Relaxed structures from a DFT study of atomic F adsorbed on GaAs(110), with one OH on each top Ga and one H on each top As

They can include metastable forms and reference structures, such as a clean host or a free molecule. Learned potentials proposed many of the starting structures, and made any amorphous part.

A slab (As30FGa30H24O12, net moment 1 μB), relaxed in r2SCAN+rVV10 with the first 42 atoms held:
97
Lattice="11.9803 0 0 0 11.2952 0 0 0 29" pbc="T T F"
H 0.693 4.458 5.005
H 4.683 4.457 5.003
H 8.671 4.458 5
H 0.688 10.106 5.002
H 4.677 10.106 5
H 8.676 10.107 5.001
O 3.862 4.509 5.504
O 7.853 4.507 5.505
O 11.853 4.505 5.507
O 3.858 10.156 5.505
O 7.857 10.155 5.505
O 11.848 10.156 5.504
H 2.028 2.266 5.864
H 6.022 2.264 5.863
H 10.014 2.266 5.864
H 2.027 7.912 5.863
H 6.022 7.912 5.863
H 10.016 7.911 5.863
Ga 0.007 5.607 6.942
Ga 4 5.609 6.94
Ga 7.993 5.608 6.941
Ga 0.006 11.257 6.94
Ga 3.999 11.257 6.94
Ga 7.994 11.256 6.94
As 2.003 1.36 7.065
As 5.997 1.359 7.064
As 9.991 1.36 7.066
As 2.004 7.007 7.065
As 5.997 7.007 7.065
As 9.991 7.006 7.065
Ga 1.995 2.848 9.015
Ga 5.989 2.847 9.014
Ga 9.982 2.848 9.015
As 0 4.254 8.992
As 3.993 4.253 8.988
As 7.986 4.253 8.988
Ga 1.995 8.495 9.015
Ga 5.989 8.495 9.014
Ga 9.983 8.493 9.014
As -0.001 9.901 8.988
As 3.993 9.901 8.988
As 7.987 9.9 8.988
Ga 11.977 0.014 10.988
As 2.021 1.403 10.974
As 5.972 1.404 10.981
As 9.976 1.425 10.996
Ga 7.977 5.646 11.001
Ga -0.001 5.659 10.998
Ga 4.001 5.654 10.993
As 2.005 7.087 10.997
As 5.984 7.087 11.008
As 9.978 7.07 10.993
Ga 7.976 11.286 11.004
Ga 4.004 11.203 11.071
Ga 1.998 2.865 12.923
Ga 2.098 8.617 12.919
Ga 5.976 2.793 12.987
Ga 9.997 2.82 13.008
As 7.981 4.222 12.982
As 4.005 4.258 12.995
As 11.976 4.274 12.996
Ga 5.864 8.529 13.002
Ga 9.989 8.479 12.993
As 0.006 9.904 12.965
As 7.956 9.851 12.977
As 4.002 10.093 13.216
As 2.013 7.127 14.826
As 10.002 1.288 14.928
As 5.958 6.969 14.93
As 10.003 6.987 14.939
As 6.046 1.449 15.033
As 1.897 1.589 14.973
Ga 7.987 5.584 15.01
Ga 0.1 11.239 15.021
Ga 7.962 11.196 15.004
Ga 3.899 5.604 15.068
Ga 0.085 5.654 15.053
H 1.308 2.64 15.886
H 6.584 2.522 15.956
H 9.979 2.209 16.12
H 6.001 7.871 16.136
H 9.971 7.915 16.123
H 2.023 7.986 16.06
Ga 3.913 0.943 16.171
O 8 4.346 16.337
O 7.957 9.965 16.337
O 0.26 10.137 16.441
O 0.284 4.61 16.509
O 3.341 4.693 16.517
H 3.812 3.906 16.84
H 1.217 4.639 16.779
H 1.151 10.221 16.809
O 3.513 10.596 16.824
H 8.164 4.704 17.215
H 8.307 10.296 17.169
F 4.097 2.18 17.473
H 3.991 10.401 17.636

A slab (As30FGa30H24O12, net moment 1 μB), relaxed in r2SCAN+rVV10 with the first 42 atoms held:
97
Lattice="11.9803 0 0 0 11.2952 0 0 0 29" pbc="T T F"
H 0.693 4.458 5.005
H 4.683 4.457 5.003
H 8.671 4.458 5
H 0.688 10.106 5.002
H 4.677 10.106 5
H 8.676 10.107 5.001
O 3.862 4.509 5.504
O 7.853 4.507 5.505
O 11.853 4.505 5.507
O 3.858 10.156 5.505
O 7.857 10.155 5.505
O 11.848 10.156 5.504
H 2.028 2.266 5.864
H 6.022 2.264 5.863
H 10.014 2.266 5.864
H 2.027 7.912 5.863
H 6.022 7.912 5.863
H 10.016 7.911 5.863
Ga 0.007 5.607 6.942
Ga 4 5.609 6.94
Ga 7.993 5.608 6.941
Ga 0.006 11.257 6.94
Ga 3.999 11.257 6.94
Ga 7.994 11.256 6.94
As 2.003 1.36 7.065
As 5.997 1.359 7.064
As 9.991 1.36 7.066
As 2.004 7.007 7.065
As 5.997 7.007 7.065
As 9.991 7.006 7.065
Ga 1.995 2.848 9.015
Ga 5.989 2.847 9.014
Ga 9.982 2.848 9.015
As 0 4.254 8.992
As 3.993 4.253 8.988
As 7.986 4.253 8.988
Ga 1.995 8.495 9.015
Ga 5.989 8.495 9.014
Ga 9.983 8.493 9.014
As -0.001 9.901 8.988
As 3.993 9.901 8.988
As 7.987 9.9 8.988
Ga 0.001 0.018 10.982
As 2.021 1.406 10.987
As 5.972 1.403 10.969
As 9.974 1.425 10.996
Ga 0.005 5.637 11.016
Ga 3.985 5.655 10.992
Ga 7.984 5.667 10.984
As 1.998 7.087 10.995
As 5.977 7.088 11.011
As 9.991 7.07 10.993
Ga 7.979 11.283 11.009
Ga 4 11.204 11.071
Ga 5.977 2.865 12.91
Ga 2.107 8.61 12.918
As 0.01 9.89 12.945
Ga 1.999 2.797 12.997
Ga 9.984 2.818 13.011
As 0.005 4.242 13.021
As 3.972 4.26 12.994
As 7.993 4.255 12.959
Ga 5.875 8.533 13.007
Ga 9.985 8.482 12.991
As 7.959 9.867 12.996
As 4.008 10.091 13.215
As 2 7.126 14.829
As 9.967 1.286 14.933
As 5.947 6.966 14.933
As 9.998 6.991 14.937
As 1.941 1.441 15.043
As 6.088 1.593 14.956
Ga 7.983 5.595 15.003
Ga 0.026 11.193 14.997
Ga 7.887 11.239 15.031
Ga 0.075 5.646 15.061
Ga 3.889 5.603 15.072
H 6.641 2.65 15.887
H 1.398 2.503 15.973
H 9.982 2.209 16.123
H 5.977 7.861 16.144
H 9.97 7.919 16.122
H 1.989 7.997 16.055
Ga 4.086 0.922 16.154
O 8.021 4.351 16.325
O 0.01 9.938 16.306
O 0.273 4.61 16.521
O 3.319 4.686 16.513
O 7.676 10.153 16.456
H 3.772 3.886 16.829
H 1.213 4.615 16.769
H 6.767 10.236 16.782
O 4.482 10.568 16.798
H 8.188 4.706 17.204
H 11.69 10.269 17.158
F 4.013 2.157 17.47
H 4.04 10.39 17.634

A slab (As30FGa30H24O12, net moment 1 μB), relaxed in r2SCAN+rVV10 with the first 42 atoms held:
97
Lattice="11.9803 0 0 0 11.2952 0 0 0 29" pbc="T T F"
H 0.693 4.458 5.005
H 4.683 4.457 5.003
H 8.671 4.458 5
H 0.688 10.106 5.002
H 4.677 10.106 5
H 8.676 10.107 5.001
O 3.862 4.509 5.504
O 7.853 4.507 5.505
O 11.853 4.505 5.507
O 3.858 10.156 5.505
O 7.857 10.155 5.505
O 11.848 10.156 5.504
H 2.028 2.266 5.864
H 6.022 2.264 5.863
H 10.014 2.266 5.864
H 2.027 7.912 5.863
H 6.022 7.912 5.863
H 10.016 7.911 5.863
Ga 0.007 5.607 6.942
Ga 4 5.609 6.94
Ga 7.993 5.608 6.941
Ga 0.006 11.257 6.94
Ga 3.999 11.257 6.94
Ga 7.994 11.256 6.94
As 2.003 1.36 7.065
As 5.997 1.359 7.064
As 9.991 1.36 7.066
As 2.004 7.007 7.065
As 5.997 7.007 7.065
As 9.991 7.006 7.065
Ga 1.995 2.848 9.015
Ga 5.989 2.847 9.014
Ga 9.982 2.848 9.015
As 0 4.254 8.992
As 3.993 4.253 8.988
As 7.986 4.253 8.988
Ga 1.995 8.495 9.015
Ga 5.989 8.495 9.014
Ga 9.983 8.493 9.014
As -0.001 9.901 8.988
As 3.993 9.901 8.988
As 7.987 9.9 8.988
As 1.99 1.424 11.001
As 5.995 1.421 10.988
As 9.984 1.416 10.997
Ga 11.972 5.63 11.014
Ga 3.982 5.662 10.984
Ga 8.002 5.653 10.991
As 1.985 7.074 10.995
As 5.993 7.07 10.992
As 9.991 7.076 10.999
Ga 3.989 11.292 11
Ga 7.992 11.278 11.011
Ga 11.978 11.279 11.005
Ga 5.987 2.91 12.927
Ga 2.005 2.831 13.01
Ga 9.985 2.813 13.009
As 11.975 4.243 13.019
As 3.976 4.283 12.982
As 8.013 4.267 12.981
Ga 1.99 8.491 12.994
Ga 5.989 8.489 12.99
As 3.993 9.909 13.001
As 8.004 9.88 13.007
As 11.959 9.88 12.992
Ga 9.983 8.394 13.083
As 5.986 1.46 14.85
As 2.024 1.327 14.945
As 1.985 7.012 14.934
As 6.027 6.987 14.912
As 9.977 1.306 14.965
Ga 4.001 5.632 15.046
Ga 8.1 5.643 15.032
Ga 7.904 11.276 15.037
Ga 11.907 5.654 15.061
As 9.995 7.138 15.141
Ga 0.022 11.213 15.061
Ga 4.063 11.262 15.068
H 2.013 2.236 16.143
H 9.999 2.236 16.148
H 6.039 2.338 16.068
H 6.017 7.912 16.099
H 1.999 7.953 16.11
O 7.9 4.425 16.369
O 11.897 4.422 16.397
O 3.87 4.479 16.438
O 0.247 10.086 16.442
O 4.309 10.15 16.459
O 7.41 10.296 16.475
H 5.243 10.168 16.72
H 9.858 8.43 16.873
H 0.661 4.514 17
H 4.668 4.458 16.976
H 8.588 4.502 17.037
H 8.14 9.913 16.979
H 11.445 9.949 16.99
F 9.761 9.1 17.562

A slab (As30FGa30H24O12, net moment 1 μB), relaxed in r2SCAN+rVV10 with the first 42 atoms held:
97
Lattice="11.9803 0 0 0 11.2952 0 0 0 29" pbc="T T F"
H 0.693 4.458 5.005
H 4.683 4.457 5.003
H 8.671 4.458 5
H 0.688 10.106 5.002
H 4.677 10.106 5
H 8.676 10.107 5.001
O 3.862 4.509 5.504
O 7.853 4.507 5.505
O 11.853 4.505 5.507
O 3.858 10.156 5.505
O 7.857 10.155 5.505
O 11.848 10.156 5.504
H 2.028 2.266 5.864
H 6.022 2.264 5.863
H 10.014 2.266 5.864
H 2.027 7.912 5.863
H 6.022 7.912 5.863
H 10.016 7.911 5.863
Ga 0.007 5.607 6.942
Ga 4 5.609 6.94
Ga 7.993 5.608 6.941
Ga 0.006 11.257 6.94
Ga 3.999 11.257 6.94
Ga 7.994 11.256 6.94
As 2.003 1.36 7.065
As 5.997 1.359 7.064
As 9.991 1.36 7.066
As 2.004 7.007 7.065
As 5.997 7.007 7.065
As 9.991 7.006 7.065
Ga 1.995 2.848 9.015
Ga 5.989 2.847 9.014
Ga 9.982 2.848 9.015
As 0 4.254 8.992
As 3.993 4.253 8.988
As 7.986 4.253 8.988
Ga 1.995 8.495 9.015
Ga 5.989 8.495 9.014
Ga 9.983 8.493 9.014
As -0.001 9.901 8.988
As 3.993 9.901 8.988
As 7.987 9.9 8.988
Ga 3.991 0.001 10.994
As 1.993 1.415 10.985
As 5.993 1.41 10.995
As 9.986 1.411 10.995
Ga 7.985 5.64 11.002
Ga 4.004 5.662 10.983
Ga 11.966 5.663 10.986
As 1.996 7.063 10.996
As 5.997 7.072 10.992
As 9.974 7.068 10.998
Ga 7.993 11.291 10.995
Ga 11.979 11.284 11.004
Ga 2.005 2.909 12.914
Ga 5.975 2.817 12.994
Ga 9.977 2.812 12.996
As 7.982 4.223 13
As 4.014 4.275 12.985
As 11.953 4.252 12.969
Ga 2.004 8.478 12.989
Ga 6.001 8.517 12.962
Ga 9.974 8.462 13.022
As 0.001 9.881 13.015
As 3.989 9.903 13.002
As 8.002 9.906 13.002
As 2.02 1.472 14.857
As 2.006 6.968 14.931
As 6.006 7.035 14.897
As 9.987 6.958 14.946
Ga 0.074 0.048 14.983
As 5.981 1.324 14.957
As 9.979 1.322 14.961
Ga 0.002 5.569 15.041
Ga 7.976 5.6 15.044
Ga 3.934 11.284 15.034
Ga 4.033 5.61 15.051
Ga 7.968 11.205 15.093
H 5.995 2.241 16.149
H 10.038 2.252 16.143
H 2.003 2.354 16.072
H 2.016 7.875 16.133
H 6.059 7.936 16.102
O 11.946 4.321 16.358
O 7.701 4.458 16.432
O 4.036 4.503 16.483
O 7.767 10.115 16.506
O 3.468 10.237 16.456
O 0.279 10.34 16.519
H 8.611 9.739 16.805
H 1.205 10.183 16.756
H 4.916 4.453 16.875
H 11.178 9.531 16.922
H 4.203 9.988 17.025
H 8.403 4.487 17.089
H 0.5 4.559 17.122
F 10.33 9.025 17.099

A slab (As30FGa30H24O12, net moment 1 μB), relaxed in r2SCAN+rVV10 with the first 42 atoms held:
97
Lattice="11.9803 0 0 0 11.2952 0 0 0 29" pbc="T T F"
H 0.693 4.458 5.005
H 4.683 4.457 5.003
H 8.671 4.458 5
H 0.688 10.106 5.002
H 4.677 10.106 5
H 8.676 10.107 5.001
O 3.862 4.509 5.504
O 7.853 4.507 5.505
O 11.853 4.505 5.507
O 3.858 10.156 5.505
O 7.857 10.155 5.505
O 11.848 10.156 5.504
H 2.028 2.266 5.864
H 6.022 2.264 5.863
H 10.014 2.266 5.864
H 2.027 7.912 5.863
H 6.022 7.912 5.863
H 10.016 7.911 5.863
Ga 0.007 5.607 6.942
Ga 4 5.609 6.94
Ga 7.993 5.608 6.941
Ga 0.006 11.257 6.94
Ga 3.999 11.257 6.94
Ga 7.994 11.256 6.94
As 2.003 1.36 7.065
As 5.997 1.359 7.064
As 9.991 1.36 7.066
As 2.004 7.007 7.065
As 5.997 7.007 7.065
As 9.991 7.006 7.065
Ga 1.995 2.848 9.015
Ga 5.989 2.847 9.014
Ga 9.982 2.848 9.015
As 0 4.254 8.992
As 3.993 4.253 8.988
As 7.986 4.253 8.988
Ga 1.995 8.495 9.015
Ga 5.989 8.495 9.014
Ga 9.983 8.493 9.014
As -0.001 9.901 8.988
As 3.993 9.901 8.988
As 7.987 9.9 8.988
Ga 3.978 0.009 10.985
Ga 7.996 0.012 10.986
As 1.988 1.423 10.999
As 5.986 1.415 10.997
As 9.994 1.423 10.994
Ga 3.993 5.643 10.996
Ga 7.984 5.647 10.996
Ga 0.002 5.652 10.993
As 1.998 7.055 10.993
As 5.989 7.063 10.985
As 9.981 7.06 10.997
Ga 0.001 11.281 11.006
Ga 5.992 8.551 12.918
Ga 1.987 2.831 13.001
Ga 5.999 2.821 12.999
Ga 9.986 2.869 12.966
As 3.995 4.234 12.998
As 0.014 4.264 12.995
As 7.978 4.256 13.008
Ga 1.99 8.439 13.021
Ga 9.975 8.473 12.991
As 0.001 9.871 13.007
As 3.965 9.89 12.967
As 8.004 9.919 12.985
As 1.997 1.331 14.943
As 5.997 1.309 14.941
As 9.994 1.393 14.902
As 9.974 6.978 14.948
As 6.008 7.11 14.863
Ga 7.933 5.641 15.041
Ga 4.057 5.686 14.99
As 1.993 6.955 14.974
Ga 3.989 11.205 15.019
Ga 11.956 11.253 15.04
Ga 11.966 5.568 15.105
Ga 8.031 11.249 15.055
H 5.994 2.22 16.139
H 10.052 2.294 16.106
H 9.977 7.895 16.14
H 5.989 7.998 16.074
H 2.002 2.225 16.157
O 3.897 9.959 16.334
O 4.294 4.558 16.433
O 11.737 4.421 16.468
O 7.497 4.601 16.474
O 8.074 10.129 16.474
O 11.655 10.192 16.481
H 5.197 4.56 16.781
H 0.584 4.244 16.945
H 0.481 9.858 16.887
H 8.952 10.114 16.872
H 8.242 4.382 17.044
H 3.157 4.153 17.199
H 4.279 10.243 17.17
F 2.293 3.871 17.605

A slab (As30Ga30H24O12), relaxed in r2SCAN+rVV10 with the first 42 atoms held:
96
Lattice="11.9803 0 0 0 11.2952 0 0 0 29" pbc="T T F"
H 0.693 4.458 5.005
H 4.683 4.457 5.003
H 8.671 4.458 5
H 0.688 10.106 5.002
H 4.677 10.106 5
H 8.676 10.107 5.001
O 3.862 4.509 5.504
O 7.853 4.507 5.505
O 11.853 4.505 5.507
O 3.858 10.156 5.505
O 7.857 10.155 5.505
O 11.848 10.156 5.504
H 2.028 2.266 5.864
H 6.022 2.264 5.863
H 10.014 2.266 5.864
H 2.027 7.912 5.863
H 6.022 7.912 5.863
H 10.016 7.911 5.863
Ga 0.007 5.607 6.942
Ga 4 5.609 6.94
Ga 7.993 5.608 6.941
Ga 0.006 11.257 6.94
Ga 3.999 11.257 6.94
Ga 7.994 11.256 6.94
As 2.003 1.36 7.065
As 5.997 1.359 7.064
As 9.991 1.36 7.066
As 2.004 7.007 7.065
As 5.997 7.007 7.065
As 9.991 7.006 7.065
Ga 1.995 2.848 9.015
Ga 5.989 2.847 9.014
Ga 9.982 2.848 9.015
As 0 4.254 8.992
As 3.993 4.253 8.988
As 7.986 4.253 8.988
Ga 1.995 8.495 9.015
Ga 5.989 8.495 9.014
Ga 9.983 8.493 9.014
As -0.001 9.901 8.988
As 3.993 9.901 8.988
As 7.987 9.9 8.988
Ga 3.992 0.002 10.992
Ga 7.986 0.002 10.993
Ga 11.979 0.002 10.993
As 1.996 1.417 10.993
As 5.989 1.416 10.993
As 9.982 1.417 10.993
Ga 3.994 5.65 10.992
Ga 7.986 5.65 10.993
Ga 0.001 5.651 10.995
As 1.997 7.065 10.994
As 5.99 7.065 10.993
As 9.983 7.064 10.994
Ga 2.001 2.847 12.973
Ga 5.994 2.846 12.973
Ga 9.988 2.85 12.97
As 0.003 4.253 12.998
As 3.995 4.253 12.996
As 7.988 4.254 12.998
Ga 1.993 8.495 12.972
Ga 5.985 8.496 12.972
Ga 9.979 8.496 12.972
As 3.991 9.902 12.996
As 7.984 9.902 12.998
As 11.978 9.901 12.998
As 1.999 1.359 14.922
As 5.993 1.357 14.923
As 9.988 1.365 14.918
As 1.993 7.006 14.92
As 5.986 7.008 14.921
As 9.98 7.008 14.921
Ga 3.991 5.608 15.044
Ga 7.984 5.61 15.046
Ga 11.977 5.609 15.046
Ga -0.001 11.257 15.045
Ga 3.994 11.255 15.045
Ga 7.993 11.26 15.046
H 2.021 2.263 16.125
H 6.01 2.261 16.125
H 10.006 2.27 16.12
H 1.976 7.91 16.123
H 5.962 7.91 16.125
H 9.964 7.914 16.122
O 3.857 4.51 16.482
O 7.846 4.506 16.479
O 11.84 4.51 16.484
O 4.128 10.149 16.477
O 0.128 10.156 16.481
O 8.144 10.164 16.484
H 4.684 4.446 16.971
H 0.682 4.456 16.982
H 8.662 4.464 16.989
H 3.305 10.091 16.974
H 7.321 10.095 16.98
H 11.288 10.115 16.984
